Relaxed structures: amorphous SiO2/HfO2 with an oxide layer of 50% B and 50% Ba

Each slab has the added oxide between SiO2 below and HfO2 above. Learned potentials melted, quenched and relaxed it. DFT then relaxed only its middle, for up to 12 steps.

A slab (B4Ba4Hf24O106Si24), relaxed in r2SCAN:
162
Lattice="10.5 0 0 0 10.5 0 0 0 30" pbc="T T F"
O 2.996 5.014 5.434
O 5.366 3.873 5.834
O 5.246 6.572 5.774
Si 4.455 5.193 6.136
O 0.257 4.085 6.398
O 7.318 8.254 6.369
Si 1.819 4.564 6.501
O 7.016 1.911 6.573
O 10.146 8.079 6.723
Si 5.887 7.631 6.859
O 3.101 0.407 6.955
O 2.465 3.141 7.022
Si 5.922 2.995 7.094
O 4.772 8.794 7.112
O 1.563 6.036 7.164
Si 8.675 8.676 7.207
O 8.685 10.321 7.255
O 2.119 8.527 7.541
Si 8.118 1.306 7.607
Si 0.922 7.451 7.603
Si 3.167 1.871 7.702
O 9.255 2.443 7.718
Si 3.418 9.474 7.688
O 4.248 5.209 7.794
O 4.739 2.2 7.851
Si 10.026 3.853 7.851
O 6.521 4.073 8.185
O 6.17 6.789 8.232
O 9.201 5.213 8.252
O 8.483 7.932 8.632
Si 5.619 5.339 8.705
O 7.323 1.287 9.022
O 0.644 3.569 9.005
O 0.328 7.123 9.097
O 2.486 1.594 9.158
Si 9.276 6.598 9.15
O 3.622 9.763 9.29
Si 2.599 0.272 10.083
O 1.107 10.106 10.201
O 5.143 5.313 10.258
Si 8.248 1.403 10.405
O 9.404 2.512 10.465
O 8.502 6.269 10.546
Si 0.272 3.382 10.551
O 9.033 0.022 10.825
O 1.478 2.755 11.339
O 10.441 4.788 11.255
Si 0.041 10.125 11.434
O 7.146 1.774 11.481
O 3.056 0.706 11.579
Si 9.058 5.375 11.824
Ba 6.944 8.62 11.878
Si 4.981 5.218 11.963
O 10.274 8.639 11.987
O 5.652 3.751 12.227
O 8.163 4.155 12.35
Si 1.973 1.649 12.401
O 0.643 0.662 12.547
Si 7.014 3.014 12.514
O 5.708 6.523 12.518
O 3.547 4.887 12.75
O 9.246 6.425 12.991
Si 10.061 7.784 13.387
O 2.587 2.454 13.633
O 6.024 10.278 13.587
O 7.146 2.304 13.946
Si 3.243 3.958 14.113
O 0.931 7.451 14.074
O 8.85 8.56 14.148
Si 6.743 0.806 14.559
O 1.974 4.709 14.961
O 8.13 0.114 15.082
O 4.416 3.665 15.128
B 9.086 9.536 15.196
O 10.414 10.068 15.179
Ba 5.695 7.941 15.274
O 3.532 7.144 15.701
Hf 1.71 6.891 15.835
O 6.13 1.201 16.021
Ba 7.158 3.919 16.24
B 0.783 9.959 16.203
B 1.514 4.248 16.256
O 7.553 6.516 16.313
O 1.022 3.028 16.413
O 1.29 8.765 16.648
O 8.753 8.927 16.578
O 10.178 6.556 16.704
O 1.175 0.514 17.013
O 8.701 1.971 16.977
Si 8.756 7.292 16.999
Ba 3.706 1.787 17.156
O 1.607 5.217 17.227
Hf 7.574 0.264 17.283
O 6.071 9.388 17.426
Hf 10.433 2.113 17.938
O 3.4 9.79 18.418
O 8.944 7.171 18.647
O 9.696 3.985 18.671
Hf 1.465 9.646 18.698
O 9.851 0.192 18.81
O 6.878 3.975 18.796
Hf 0.112 5.813 18.814
O 4.105 3.779 18.869
O 4.001 6.93 18.866
O 6.398 7.04 18.965
O 7.13 0.88 19.064
O 1.552 2.499 19.142
Hf 5.141 8.723 19.081
O 1.232 7.702 19.256
Hf 5.446 5.311 19.422
O 1.594 5.277 20.101
Hf 2.737 3.575 20.24
Hf 8.244 3.899 20.258
O 6.816 9.097 20.328
Hf 8.411 0.107 20.368
Hf 2.792 7.02 20.41
Hf 7.846 7.305 20.418
O 1.719 0.021 20.456
O 9.397 5.576 20.696
O 9.043 2.033 20.84
O 3.503 1.648 20.93
O 4.035 5.366 20.944
O 6.848 5.406 20.868
O 3.991 8.691 20.884
O 9.288 8.826 20.919
B 2.667 0.58 21.171
O 2.821 0.166 22.533
O 8.072 0.166 22.522
O 2.822 3.644 22.531
O 8.073 3.643 22.523
O 2.834 7.154 22.528
O 8.085 7.154 22.518
O 0.102 0.156 22.728
O 5.35 0.156 22.727
O 0.102 3.65 22.729
O 5.351 3.65 22.727
O 0.113 7.153 22.719
O 5.361 7.154 22.716
Hf 4.234 1.903 23.019
Hf 9.485 1.902 23.012
Hf 4.246 5.402 23.01
Hf 9.498 5.401 23.005
Hf 4.245 8.904 23.012
Hf 9.498 8.903 23.003
Hf 1.575 0.154 24.119
Hf 6.829 0.155 24.111
Hf 1.577 3.649 24.118
Hf 6.829 3.649 24.111
Hf 1.583 7.151 24.112
Hf 6.835 7.152 24.104
O 0.428 1.902 24.542
O 2.872 1.905 24.5
O 5.68 1.904 24.54
O 8.122 1.904 24.491
O 0.439 5.406 24.536
O 2.88 5.402 24.482
O 5.69 5.407 24.532
O 8.13 5.401 24.474
O 0.438 8.899 24.535
O 2.879 8.905 24.484
O 5.691 8.901 24.534
O 8.13 8.906 24.473

A slab (B4Ba4Hf24O106Si24), relaxed in r2SCAN:
162
Lattice="10.5 0 0 0 10.5 0 0 0 29" pbc="T T F"
O 10.183 8.895 5.082
O 0.717 1.18 5.305
O 10.373 3.712 5.431
O 9.416 6.224 5.353
O 7.665 4.291 5.702
O 4.187 0.811 5.8
O 5.076 3.48 5.845
Si 9.2 7.764 5.848
Si 0.645 10.102 5.777
O 7.568 8.087 5.902
O 2.205 9.547 5.933
O 2.51 2.918 5.982
Si 9.216 4.729 6.007
Si 0.905 2.618 6.108
O 4.89 8.663 6.255
Si 3.995 2.358 6.374
O 5.842 6.102 6.412
Si 6.223 4.49 6.45
Si 3.746 9.859 6.473
Si 6.169 7.696 6.71
O 10.27 10.38 7.11
O 9.73 7.758 7.383
O 9.373 4.705 7.637
O 0.59 2.769 7.728
O 4.166 2.169 7.994
O 6.368 3.982 7.978
Si 9.988 9.17 8.124
O 3.679 10.112 8.093
O 6.127 0.39 8.275
O 6.428 7.874 8.334
Si 10.389 3.931 8.649
O 0.977 9.071 8.744
Si 4.596 0.791 8.756
O 8.571 9.499 8.801
O 1.087 4.993 8.888
Si 6.919 9.458 8.858
O 2.799 7.099 9.294
Si 6.342 4.488 9.565
Si 1.872 5.892 9.922
O 6.921 5.994 9.872
Si 1.772 8.262 9.914
O 9.799 3.342 10.013
O 4.52 0.958 10.327
O 7.228 3.374 10.298
O 4.863 4.433 10.282
O 6.529 9.022 10.35
O 0.836 7.033 10.589
Si 6.7 7.385 10.733
Si 8.593 3.098 11.133
O 2.436 4.917 11.072
O 2.376 9.174 11.076
O 8.48 1.525 11.622
Si 3.887 4.325 11.582
O 5.353 7.235 11.569
O 8.111 7.555 11.575
Si 4.526 1.329 11.904
O 3.743 2.763 12.038
O 8.805 4.009 12.394
O 6.001 1.606 12.521
Si 2.949 9.216 12.629
O 3.902 0.04 12.651
Si 7.51 1.025 12.83
Ba 10.273 5.856 12.769
Si 8.318 8.599 12.805
O 9.887 8.974 12.846
O 7.386 9.9 12.802
O 4.197 5.23 12.893
Si 4.985 6.712 13.076
O 3.527 7.781 13.112
O 6.552 5.868 13.349
O 1.749 9.551 13.67
O 8.012 7.752 14.157
Si 0.248 9.295 14.228
O 7.874 1.461 14.33
B 6.863 6.722 14.446
O 5.519 7.433 14.509
Ba 6.504 3.7 14.889
O 10.164 0.023 15.054
O 0.245 7.906 15.073
O 10.235 5.262 15.23
O 4.23 2.237 15.625
O 7.386 6.141 15.635
O 3.88 10.309 15.791
B 0.205 4.168 15.901
Ba 6.302 9.538 15.915
O 9.908 3.051 15.99
Hf 9.211 6.928 16.125
Ba 2.933 7.901 16.1
B 3.671 1.058 16.153
Hf 9.063 1.307 16.156
O 1.452 4.23 16.541
O 4.583 5.15 16.547
O 8.649 8.682 16.923
O 7.222 1.304 17.044
Hf 3.667 3.427 17.219
O 2.908 1.43 17.299
B 5.425 5.97 17.297
O 5.181 7.302 17.517
O 9.895 6.115 17.805
O 9.666 0.819 18.018
O 6.468 5.425 18.006
O 2.297 6.669 18.239
O 5.202 2.949 18.403
Hf 1.212 4.879 18.544
O 6.393 9.68 18.533
O 2.265 9.659 18.704
Hf 8.75 9.494 18.761
O 2.539 3.429 18.891
Hf 6.283 1.133 19.032
O 10.229 3.747 19.159
Hf 2.562 1.005 19.292
O 10.374 8.464 19.389
O 7.556 2.768 19.531
Hf 5.72 7.64 19.55
Hf 6.244 4.342 19.647
Hf 9.514 2.044 19.71
Hf 9.393 6.666 19.716
O 7.822 7.946 19.669
Hf 2.154 7.954 19.717
O 4.42 0.793 19.994
O 8.012 0.426 20.106
O 4.79 5.728 20.084
O 4.081 8.403 20.064
O 0.749 0.95 20.177
O 7.83 5.463 20.227
O 0.825 6.047 20.204
O 2.57 1.878 21.793
O 6.069 1.875 21.793
O 9.575 1.88 21.795
O 2.568 7.127 21.791
O 6.072 7.124 21.789
O 9.58 7.129 21.792
O 2.566 4.6 21.99
O 6.068 4.597 21.986
O 9.569 4.6 21.986
O 6.069 9.848 21.987
O 2.571 9.85 21.993
O 9.572 9.85 21.991
Hf 0.821 0.465 22.279
Hf 4.319 0.464 22.278
Hf 7.819 0.462 22.278
Hf 0.818 5.717 22.276
Hf 4.317 5.712 22.272
Hf 7.818 5.712 22.274
Hf 2.565 3.127 23.378
Hf 6.066 3.126 23.378
Hf 9.569 3.129 23.378
Hf 2.57 8.376 23.378
Hf 6.069 8.374 23.376
Hf 9.572 8.378 23.38
O 7.815 1.831 23.75
O 4.321 7.079 23.745
O 7.82 7.081 23.745
O 0.819 1.835 23.751
O 4.317 1.83 23.751
O 0.815 4.278 23.805
O 4.318 4.272 23.799
O 7.817 4.273 23.801
O 0.819 7.083 23.752
O 0.821 9.526 23.808
O 4.321 9.521 23.803
O 7.818 9.522 23.804

A slab (B4Ba4Hf24O106Si24), relaxed in r2SCAN:
162
Lattice="10.5 0 0 0 10.5 0 0 0 29" pbc="T T F"
O 1.71 0.561 5.103
O 2.025 3.406 5.231
O 8.828 3.955 5.542
O 2.77 6.049 5.493
O 9.518 6.581 5.483
O 4.935 7.755 5.606
O 2.35 8.626 5.611
O 10.242 9.147 5.577
Si 1.447 2 5.824
O 10.325 1.927 5.947
Si 1.227 9.735 5.946
O 7.623 1.511 6.052
Si 3.375 7.465 6.061
Si 2.111 4.739 6.207
O 7.717 8.217 6.158
Si 8.882 2.516 6.319
Si 9.522 5.212 6.326
Si 9.323 7.994 6.265
Si 6.15 8.318 6.577
O 0.576 4.932 6.705
O 5.924 9.937 6.67
Si 6.875 0.625 7.218
O 2.175 1.933 7.281
O 3.033 4.495 7.502
O 1.116 10.161 7.536
O 8.635 5.38 7.693
O 3.365 7.484 7.687
O 9.944 7.774 7.771
O 8.842 2.826 7.917
O 5.944 7.46 7.957
O 8.086 10.448 8.063
O 5.98 1.523 8.21
Si 1.67 0.915 8.434
Si 8.258 4.146 8.668
Si 4.543 7.228 8.776
O 6.67 3.954 8.892
Si 3.386 4.402 9.047
O 2.872 0.288 9.317
Si 5.812 2.665 9.342
O 4.277 3.1 9.324
O 4.233 5.747 9.434
Si 10.106 8.02 9.36
O 0.776 1.792 9.465
Si 8.219 10.295 9.693
O 9.595 9.491 9.822
O 1.133 7.856 9.87
O 9.057 4.232 10.043
O 4.583 8.259 10.001
O 2.128 4.085 10.053
O 9.162 7.019 10.24
O 6.863 9.559 10.235
O 8.368 1.142 10.569
Si 1.446 2.699 10.646
Si 2.979 0.254 10.937
O 6.152 2.339 10.886
Si 5.475 9.19 10.977
O 4.541 10.495 11.324
O 2.546 1.769 11.426
Si 1.566 8.055 11.468
Si 9.46 4.008 11.579
O 2.05 9.63 11.599
O 0.344 3.165 11.706
Si 7.462 1.836 11.755
Si 9.357 6.952 11.863
O 2.616 7.031 12.002
O 8.305 3.142 12.291
O 9.718 5.428 12.253
O 0.108 7.908 12.266
O 5.717 8.514 12.409
Ba 3.784 4.987 12.567
O 8.023 7.368 12.626
O 7.102 1.019 13.047
Si 6.565 7.431 13.353
O 5.77 6.09 13.516
O 10.226 10.401 13.513
B 10.018 9.337 14.127
Ba 5.355 0.013 14.428
O 6.736 8.287 14.726
O 9.352 4.385 14.786
Ba 9.344 1.82 14.987
O 3.072 4.493 14.966
O 9.663 8.436 14.985
B 8.647 5.258 15.306
O 1.591 2.65 15.412
B 2.101 3.941 15.712
B 2.028 1.428 15.937
O 7.927 6.134 15.89
O 3.383 1.069 16.007
O 1.008 0.537 16.233
Hf 8.054 8.47 16.287
O 7.316 10.375 16.254
Ba 4.143 6.023 16.74
O 1.595 4.606 16.831
O 6.617 7.622 17.6
O 6.051 4.723 17.736
O 9.22 9.716 17.749
O 5.835 1.965 17.827
O 9.269 4.57 17.815
O 1.984 7.154 17.77
O 9.346 7.166 17.781
O 9.253 1.759 17.886
Hf 3.992 0.903 18.005
O 2.157 2.004 18.017
Hf 0.479 5.797 18.05
Hf 0.55 0.551 18.232
Hf 7.452 0.561 18.221
Hf 7.648 5.754 18.181
O 2.616 9.972 18.402
O 5.409 9.987 18.366
O 3.934 4.365 19.215
Hf 5.775 3.39 19.3
Hf 9.277 3.185 19.384
Hf 2.199 8.287 19.368
Hf 5.945 8.379 19.402
Hf 9.312 8.451 19.415
Hf 2.336 3.283 19.504
O 0.648 4.397 19.498
O 0.488 9.562 19.615
O 7.58 4.377 19.713
O 4.1 7.526 19.741
O 7.591 9.624 19.668
O 7.543 1.879 19.848
O 0.455 1.834 19.891
O 4.048 1.845 19.856
O 0.475 7.029 19.86
O 7.575 7.04 19.876
O 2.29 3.012 21.534
O 5.79 3.019 21.54
O 9.284 3.016 21.528
O 2.299 8.26 21.53
O 5.805 8.267 21.534
O 9.289 8.262 21.525
O 2.297 0.485 21.722
O 5.795 0.489 21.729
O 9.292 0.488 21.718
O 2.295 5.733 21.73
O 5.794 5.74 21.736
O 9.294 5.734 21.726
Hf 0.543 1.6 22.007
Hf 4.045 1.603 22.02
Hf 7.543 1.607 22.014
Hf 0.544 6.846 22.012
Hf 4.045 6.851 22.019
Hf 7.547 6.855 22.015
Hf 2.291 4.262 23.122
Hf 5.792 4.269 23.126
Hf 9.29 4.263 23.118
Hf 2.296 9.514 23.112
Hf 5.8 9.517 23.118
Hf 9.295 9.516 23.108
O 0.546 0.161 23.533
O 4.045 0.161 23.542
O 7.548 0.167 23.54
O 0.535 2.966 23.483
O 4.038 2.969 23.496
O 7.543 2.974 23.492
O 0.542 5.41 23.546
O 7.544 5.417 23.547
O 0.545 8.219 23.478
O 4.05 8.22 23.488
O 7.555 8.223 23.491
O 4.039 5.412 23.55

A slab (B4Ba4Hf24O106Si24), relaxed in r2SCAN:
162
Lattice="10.5 0 0 0 10.5 0 0 0 29" pbc="T T F"
O 8.546 9.016 5.036
O 9.991 1.163 5.233
O 8.214 6.169 5.265
O 1.482 3.083 5.661
O 9.409 3.753 5.678
Si 7.879 7.685 5.799
Si 9.007 10.452 5.787
O 6.736 4.058 5.861
O 2.165 5.665 5.944
O 7.59 0.715 6.004
Si 10.462 2.546 6.022
O 6.249 7.796 5.954
Si 8.198 4.75 6.108
O 3.49 7.952 6.248
O 4.088 3.887 6.282
Si 2.477 4.132 6.429
O 5.176 10.099 6.47
Si 4.969 8.501 6.692
Si 2.273 7.023 6.843
Si 5.566 3.624 6.91
O 0.841 7.789 6.892
Si 6.334 0.602 7.022
O 9.816 9.944 7.112
O 5.664 2.043 7.222
O 8.616 7.689 7.237
O 10.492 2.224 7.604
Si 10.016 8.405 7.613
O 8.33 4.993 7.725
O 2.137 4.033 8.014
O 5.89 4.426 8.309
O 4.992 8.235 8.281
O 6.987 0.029 8.387
O 2.608 6.528 8.368
Si 9.977 1.312 8.72
Si 7.31 4.896 8.989
Si 2.223 5.16 9.159
O 10.312 8.401 9.197
O 8.56 1.599 9.288
O 0.476 0.419 9.509
O 0.702 5.193 9.752
Si 7.52 0.405 9.917
O 7.508 6.249 9.868
Si 4.572 8.288 9.878
O 7.538 3.723 10.112
O 3.332 9.416 10.159
O 3.156 4.543 10.324
Si 10.315 9.6 10.287
O 8.737 9.936 10.54
O 4.34 6.915 10.564
O 5.887 9.049 10.615
O 6.678 1.037 11.133
Si 0.134 5.006 11.255
Si 8.082 6.364 11.406
O 9.713 3.668 11.514
O 9.702 6.303 11.473
O 0.869 9.477 11.475
Si 8.062 3.622 11.648
Si 2.552 9.618 11.579
Si 2.95 4.493 11.923
O 7.66 7.719 12.079
Si 6.365 8.663 12.115
O 2.79 0.571 12.291
O 1.385 4.894 12.264
O 7.596 5.063 12.293
O 3.161 3.013 12.492
O 2.818 8.323 12.483
B 3.601 1.676 12.726
O 7.634 2.492 12.72
O 3.78 5.596 12.764
Si 6.547 1.148 12.896
O 4.934 1.498 12.885
O 6.808 9.962 12.967
Si 3.83 7.227 13.097
O 5.32 7.899 13.076
Ba 0.615 1.143 14.32
O 9.241 6.884 14.54
O 6.832 1.166 14.551
O 3.388 7.208 14.643
O 3.078 1.799 14.749
B 10.346 6.876 15.08
Ba 3.26 4.592 15.31
Ba 7.73 4.74 15.282
Ba 6.032 9.118 15.573
B 6.431 1.805 15.675
O 10.24 2.903 15.72
O 5.741 2.967 15.714
O 5.652 6.071 15.745
O 0.949 6.711 15.701
O 3.63 10.171 15.656
B 3.496 1.035 15.808
O 0.898 9.644 15.791
Hf 2.543 8.448 15.937
O 6.721 1.35 17.03
O 3.764 1.594 17.047
O 4.026 7.869 17.178
O 9.411 4.891 17.506
O 6.853 7.884 17.533
O 4.176 4.613 17.59
O 1.481 4.665 17.552
O 9.608 8.066 17.649
O 1.105 1.21 17.651
Hf 0.123 3.075 17.654
O 6.706 4.557 17.709
Hf 5.466 6.353 17.709
O 1.631 8.103 17.772
Hf 0.313 9.782 17.779
Hf 5.312 2.949 17.85
Hf 0.174 6.388 18.051
O 9.056 10.278 18.569
O 9.024 2.728 18.866
Hf 7.674 1.08 19.086
Hf 2.679 1.172 19.073
Hf 8.083 4.699 19.144
Hf 8.015 8.159 19.056
O 3.858 10.055 19.127
Hf 2.797 4.643 19.159
Hf 3.084 8.245 19.206
O 3.91 2.812 19.332
O 3.991 6.42 19.315
O 6.54 2.781 19.544
O 9.225 6.407 19.486
O 1.367 2.97 19.572
O 1.424 6.283 19.611
O 6.714 6.375 19.557
O 1.317 9.901 19.562
O 6.766 9.864 19.614
O 2.549 1.128 21.219
O 7.801 1.13 21.228
O 2.547 4.632 21.221
O 7.798 4.633 21.228
O 2.549 8.13 21.22
O 7.8 8.129 21.227
O 0.021 1.135 21.419
O 5.273 1.137 21.419
O 0.019 4.634 21.416
O 5.272 4.636 21.419
O 0.022 8.134 21.418
O 5.274 8.136 21.421
Hf 1.135 2.886 21.704
Hf 6.387 2.886 21.711
Hf 1.136 6.384 21.704
Hf 6.388 6.385 21.713
Hf 1.137 9.884 21.704
Hf 6.389 9.886 21.712
Hf 3.8 1.134 22.805
Hf 9.053 1.134 22.811
Hf 3.8 4.634 22.805
Hf 9.053 4.634 22.81
Hf 3.8 8.134 22.806
Hf 9.053 8.134 22.81
O 2.505 2.883 23.175
O 4.946 2.885 23.232
O 7.757 2.886 23.184
O 10.198 2.885 23.232
O 2.507 6.386 23.176
O 4.947 6.384 23.233
O 7.758 6.386 23.186
O 10.2 6.383 23.231
O 2.507 9.882 23.177
O 4.947 9.887 23.232
O 7.759 9.882 23.185
O 10.199 9.886 23.231

A slab (B4Ba4Hf24O106Si24), relaxed in r2SCAN:
162
Lattice="10.5 0 0 0 10.5 0 0 0 29" pbc="T T F"
O 1.194 2.421 5.061
O 9.444 0.815 5.421
O 1.853 4.984 5.444
O 3.773 2.955 5.487
O 1.628 7.661 5.539
O 5.391 8.342 5.695
O 7.312 9.922 5.72
O 5.031 0.62 5.835
Si 2.246 3.444 5.779
O 3.962 6.274 5.765
O 1.341 10.381 5.84
Si 0.433 1.247 5.883
O 9.752 8.802 6.01
Si 2.404 6.354 6.134
O 6.418 5.698 6.266
Si 0.856 8.887 6.278
Si 5.823 9.786 6.309
Si 8.786 10.09 6.273
Si 4.861 2.137 6.394
O 6.269 3.005 6.406
Si 5.295 6.881 6.409
Si 6.443 4.4 7.258
O 0.125 1.775 7.387
O 2.088 3.343 7.378
O 2.34 6.485 7.763
O 4.353 1.982 7.945
O 1.108 8.76 7.875
O 5.719 9.681 7.938
O 8.699 10.322 7.888
O 5.27 7.155 8.011
O 5.158 4.375 8.254
O 7.704 4.504 8.289
Si 0.986 2.712 8.367
Si 1.553 7.498 8.777
Si 5.941 8.342 8.866
O 0.121 3.906 9.014
Si 4.443 3.16 9.054
O 7.57 8.24 9.064
O 0.305 6.626 9.289
Si 8.406 9.632 9.306
O 1.512 1.716 9.516
O 3.079 3.815 9.621
Si 7.722 4.617 9.923
Si 0.078 5.197 9.991
O 2.377 8.079 10.035
O 9.779 9.475 10.158
O 7.42 0.028 10.259
O 5.217 8.303 10.294
O 5.191 2.554 10.38
O 9.053 5.313 10.501
O 6.386 5.408 10.457
O 7.685 3.135 10.598
O 2.706 0.067 11.109
Si 1.756 1.381 11.067
Si 2.636 4.159 11.145
O 1.237 4.984 11.12
Si 2.391 8.987 11.385
Si 6.393 2.714 11.475
O 3.853 5.076 11.672
Si 10.184 9.945 11.68
O 0.343 0.942 11.75
O 2.379 2.688 11.833
Si 5.453 5.304 11.801
Si 5.169 8.232 11.919
Si 7.29 10.433 11.88
O 0.9 8.921 12.082
O 3.614 8.475 12.316
O 6.713 1.39 12.358
O 6.248 9.327 12.384
O 5.99 3.926 12.514
O 5.609 6.762 12.507
O 8.766 10.072 12.469
O 2.531 5.499 14.4
O 8.318 5.391 14.474
O 10.061 3.81 14.907
O 10.108 9.279 14.885
Ba 0.063 6.558 15.006
B 8.779 4.258 15.078
O 5.466 9.176 15.058
B 2.823 4.58 15.182
Ba 0.193 1.464 15.495
Ba 6.277 6.634 15.474
Ba 6.099 1.244 15.667
B 9.053 9.222 15.72
B 4.426 9.139 15.896
O 3.162 3.644 15.966
O 7.968 3.607 16.05
O 8.536 7.95 16.127
O 8.47 10.457 16.163
O 3.861 10.346 16.344
O 3.98 7.936 16.442
O 1.836 2.008 17.843
O 4.427 5.479 17.845
O 1.883 5.582 17.833
O 9.649 5.608 17.769
O 9.645 2.033 17.857
O 4.418 2.132 17.886
O 7.145 5.72 17.889
O 7.12 1.917 17.958
Hf 8.444 3.831 18.042
O 7.148 9.077 18.04
O 9.781 9.108 18.026
Hf 3.134 0.442 18.145
Hf 3.156 7.182 18.122
O 2.15 9.069 18.071
Hf 3.256 3.817 18.196
Hf 8.547 7.377 18.207
Hf 8.516 0.279 18.284
O 4.724 0.133 19.356
Hf 5.814 2.065 19.448
Hf 0.544 5.559 19.407
Hf 5.841 5.57 19.405
O 4.723 7.461 19.372
Hf 0.535 2.087 19.456
Hf 0.669 9.073 19.493
O 9.933 3.836 19.583
Hf 5.962 9.048 19.576
O 4.695 3.825 19.699
O 9.985 7.295 19.685
O 9.979 0.35 19.754
O 1.987 3.806 19.845
O 7.208 3.824 19.772
O 2.002 0.377 19.925
O 2.004 7.252 19.905
O 7.25 7.297 19.944
O 7.227 0.324 19.973
O 0.848 2.068 21.584
O 6.098 2.067 21.586
O 0.847 5.57 21.583
O 6.097 5.57 21.585
O 0.847 9.07 21.583
O 6.096 9.068 21.584
O 3.376 2.061 21.781
O 8.625 2.063 21.781
O 3.375 5.56 21.78
O 8.626 5.561 21.782
O 3.375 9.061 21.78
O 8.625 9.061 21.78
Hf 2.262 0.311 22.069
Hf 7.512 0.311 22.068
Hf 2.263 3.811 22.069
Hf 7.513 3.813 22.07
Hf 2.263 7.311 22.067
Hf 7.513 7.311 22.069
Hf 4.848 2.06 23.171
Hf 10.099 2.062 23.17
Hf 4.848 5.561 23.17
Hf 10.099 5.561 23.169
Hf 4.848 9.06 23.168
Hf 10.098 9.061 23.169
O 0.894 0.316 23.542
O 6.144 0.313 23.541
O 0.894 3.817 23.539
O 6.143 3.815 23.541
O 0.894 7.316 23.539
O 6.144 7.316 23.542
O 3.703 0.31 23.595
O 8.953 0.311 23.593
O 3.702 3.81 23.595
O 8.953 3.811 23.597
O 3.703 7.31 23.593
O 8.954 7.311 23.594

A slab (B4Ba4Hf24O106Si24), relaxed in r2SCAN:
162
Lattice="10.5 0 0 0 10.5 0 0 0 29" pbc="T T F"
O 4.05 3.231 5.173
O 6.595 4.036 5.245
O 1.349 4.02 5.425
O 7.47 6.649 5.436
O 6.12 1.372 5.582
O 5.039 7.69 5.591
O 3.249 5.728 5.655
Si 5.555 2.891 5.757
O 9.084 4.483 5.844
O 6.96 9.418 5.792
Si 2.902 4.169 5.905
Si 7.578 5.099 6.009
Si 6.583 7.89 6.072
O 8.576 0.774 6.264
Si 0.034 3.964 6.409
Si 3.808 7.034 6.419
Si 7.029 0.372 6.518
O 2.605 8.134 6.529
O 0.008 2.388 6.797
O 0.534 10.145 6.761
Si 9.966 0.881 7.074
O 5.448 2.96 7.364
Si 1.488 8.949 7.415
O 2.979 3.756 7.496
O 6.995 5.216 7.545
O 0.316 5.029 7.601
O 6.71 7.757 7.696
O 4.504 6.445 7.793
O 0.514 7.755 7.971
O 6.599 0.377 8.143
Si 4.164 3.02 8.32
Si 6.077 6.374 8.263
O 2.411 9.719 8.501
O 9.461 0.794 8.603
Si 0.559 6.25 8.612
O 3.743 1.508 8.729
O 2.053 6.093 9.289
Si 2.632 0.537 9.373
O 1.292 1.382 9.637
O 4.048 4.073 9.589
Si 6.567 0.881 9.654
O 9.899 5.87 9.697
O 5.783 2.33 9.812
O 6.129 6.432 9.859
Si 10.162 1.48 9.995
O 7.75 4.202 10.089
O 9.995 3.105 10.334
Si 2.899 5.073 10.277
O 7.868 1.543 10.455
Si 9.285 4.597 10.508
O 5.923 10.298 10.635
O 3.314 10.418 10.707
Si 6.974 2.969 10.779
O 1.96 4.229 11.208
O 10.138 0.451 11.29
O 3.971 5.849 11.304
Si 5.351 6.673 11.254
Si 4.624 9.77 11.427
O 4.839 8.188 11.476
O 9.042 5.316 11.967
O 6.423 3.134 12.246
Ba 3.499 2.71 12.279
O 6.432 6.238 12.413
Si 0.088 0.3 12.84
Si 7.98 6.049 12.946
O 4.367 10.363 12.917
O 1.713 0.311 13.02
O 9.945 1.615 13.563
O 8.45 7.479 13.571
O 10.002 9.508 13.657
O 7.353 9.997 13.803
Si 3.032 10.25 13.906
O 1.177 3.221 14.143
O 7.961 5.038 14.239
Si 8.485 9.008 14.232
Ba 7.136 1.869 14.296
B 0.009 2.538 14.42
O 2.787 8.838 14.531
O 3.35 0.976 14.92
O 4.56 3.033 14.917
B 3.56 2.251 15.382
B 8.694 5.422 15.385
O 10.053 5.53 15.448
O 9.88 2.813 15.607
Ba 5.218 5.462 15.723
Ba 0.851 7.984 15.74
O 8.63 8.895 15.89
Hf 1.006 4.144 15.957
O 2.612 2.713 16.291
O 2.235 5.751 16.325
O 7.867 5.699 16.399
O 8.22 0.633 17.719
O 4.396 6.878 17.843
Hf 8.142 9.075 17.929
O 1.211 0.679 18.032
O 4.164 0.901 17.976
O 1.353 3.942 18.012
O 6.686 4.014 18.039
O 9.543 7.454 18.044
O 6.939 7.463 18.056
O 9.249 4.024 18.217
O 3.936 4.056 18.156
Hf 2.622 2.166 18.313
Hf 2.76 5.738 18.316
Hf 7.962 2.426 18.442
Hf 7.978 5.729 18.412
O 2.016 7.871 18.596
O 6.325 9.465 19.241
Hf 5.378 7.463 19.426
B 2.417 8.847 19.481
Hf 0.136 0.579 19.636
Hf 5.152 0.554 19.585
Hf 5.268 4.021 19.615
O 6.417 2.118 19.676
Hf 0.139 4.027 19.667
O 1.212 5.776 19.73
Hf 0.134 7.524 19.685
O 6.463 5.755 19.84
O 9.253 9.355 19.793
O 3.711 9.117 19.915
O 9.178 2.183 20.032
O 1.229 2.306 19.976
O 3.88 2.308 20.122
O 3.932 5.788 20.121
O 9.222 5.845 20.109
O 1.332 9.39 20.139
O 5.054 0.539 21.75
O 10.303 0.54 21.743
O 10.301 4.037 21.745
O 5.049 7.534 21.744
O 10.299 7.535 21.739
O 5.052 4.035 21.751
O 2.524 0.539 21.944
O 7.771 0.535 21.941
O 2.521 4.037 21.945
O 7.771 4.034 21.943
O 2.518 7.537 21.933
O 7.769 7.535 21.933
Hf 3.638 2.288 22.235
Hf 8.887 2.285 22.228
Hf 3.635 5.788 22.228
Hf 8.885 5.786 22.222
Hf 3.635 9.285 22.226
Hf 8.885 9.285 22.22
Hf 1.049 0.535 23.331
Hf 6.3 0.533 23.335
Hf 1.046 4.036 23.333
Hf 6.299 4.035 23.336
Hf 1.046 7.536 23.325
Hf 6.298 7.533 23.328
O 5.001 2.289 23.714
O 10.25 2.288 23.705
O 5 5.789 23.706
O 7.443 5.787 23.75
O 10.248 5.791 23.701
O 5.001 9.284 23.7
O 10.25 9.287 23.696
O 2.192 2.287 23.758
O 7.444 2.283 23.754
O 2.191 5.789 23.752
O 2.193 9.283 23.75
O 7.445 9.281 23.75
